Relaxed crystal structures

LiSbS2 (R-3), relaxed in r2SCAN:
{"group": "R-3", "cell": {"a": 14.03, "c": 9.396}, "sites": [["Li", "18f", 0.0131, 0.4226, 0.1748], ["Sb", "18f", 0.0515, 0.8789, 0.8172], ["S", "18f", 0.0056, 0.5797, 0.3383], ["S", "18f", 0.0477, 0.8714, 0.3167]]}

NaSbS2 (C2/c), relaxed in r2SCAN:
{"group": "C2/c", "cell": {"a": 8.28, "b": 8.325, "c": 7.153, "beta": 127.8}, "sites": [["Na", "4e", 0, 0.6158, 0.25], ["Sb", "4e", 0, 0.1484, 0.25], ["S", "8f", 0.2308, 0.3387, 0.2594]]}

NaBiS2 (C2/c), relaxed in r2SCAN:
{"group": "C2/c", "cell": {"a": 8.107, "b": 8.173, "c": 7.178, "beta": 125.58}, "sites": [["Na", "4e", 0, 0.6233, 0.25], ["Bi", "4e", 0, 0.1458, 0.25], ["S", "8f", 0.2478, 0.3613, 0.2639]]}

KBiS2 (R-3m), relaxed in r2SCAN:
{"group": "R-3m", "cell": {"a": 4.128, "c": 22.181}, "sites": [["K", "3a", 0, 0, 0], ["Bi", "3b", 0, 0, 0.5], ["S", "6c", 0, 0, 0.2375]]}

NaSbSe2 (R-3m), relaxed in r2SCAN:
{"group": "R-3m", "cell": {"a": 4.123, "c": 21.058}, "sites": [["Na", "3a", 0, 0, 0], ["Sb", "3b", 0, 0, 0.5], ["Se", "6c", 0, 0, 0.2448]]}

NaSbSe2 (Fd-3m), relaxed in r2SCAN:
{"group": "Fd-3m", "origin": 2, "cell": {"a": 11.804}, "sites": [["Na", "16c", 0, 0, 0], ["Sb", "16d", 0.5, 0.5, 0.5], ["Se", "32e", 0.2545, 0.2545, 0.2545]]}

LiSbSe2 (Fd-3m), relaxed in r2SCAN:
{"group": "Fd-3m", "origin": 2, "cell": {"a": 11.415}, "sites": [["Li", "16c", 0, 0, 0], ["Sb", "16d", 0.5, 0.5, 0.5], ["Se", "32e", 0.2475, 0.2475, 0.2475]]}

LiBiSe2 (Fd-3m), relaxed in r2SCAN:
{"group": "Fd-3m", "origin": 2, "cell": {"a": 11.595}, "sites": [["Li", "16c", 0, 0, 0], ["Bi", "16d", 0.5, 0.5, 0.5], ["Se", "32e", 0.246, 0.246, 0.246]]}

LiBiS2 (Fd-3m), relaxed in r2SCAN:
{"group": "Fd-3m", "origin": 2, "cell": {"a": 11.14}, "sites": [["Li", "16c", 0, 0, 0], ["Bi", "16d", 0.5, 0.5, 0.5], ["S", "32e", 0.2465, 0.2465, 0.2465]]}

LiSbTe2 (Fd-3m), relaxed in r2SCAN:
{"group": "Fd-3m", "origin": 2, "cell": {"a": 12.236}, "sites": [["Li", "16c", 0, 0, 0], ["Sb", "16d", 0.5, 0.5, 0.5], ["Te", "32e", 0.2481, 0.2481, 0.2481]]}

LiSbSe2 (R-3m), relaxed in r2SCAN:
{"group": "R-3m", "cell": {"a": 4.043, "c": 19.682}, "sites": [["Li", "3a", 0, 0, 0], ["Sb", "3b", 0, 0, 0.5], ["Se", "6c", 0, 0, 0.2526]]}

LiBiS2 (Fd-3m), relaxed in HSE06:
{"group": "Fd-3m", "origin": 2, "cell": {"a": 11.101}, "sites": [["Li", "16c", 0, 0, 0], ["Bi", "16d", 0.5, 0.5, 0.5], ["S", "32e", 0.2468, 0.2468, 0.2468]]}

LiBiS2 (R-3m), relaxed in r2SCAN:
{"group": "R-3m", "cell": {"a": 3.963, "c": 18.993}, "sites": [["Li", "3a", 0, 0, 0], ["Bi", "3b", 0, 0, 0.5], ["S", "6c", 0, 0, 0.2539]]}

LiBiS2 (Pnma), relaxed in r2SCAN:
{"group": "Pnma", "cell": {"a": 6.073, "b": 4.021, "c": 15.533}, "sites": [["Li", "4c", 0.7542, 0.75, 0.175], ["Bi", "4c", 0.2479, 0.25, 0.0641], ["S", "4c", 0.6633, 0.25, 0.0858], ["S", "4c", 0.1634, 0.75, 0.1713]]}
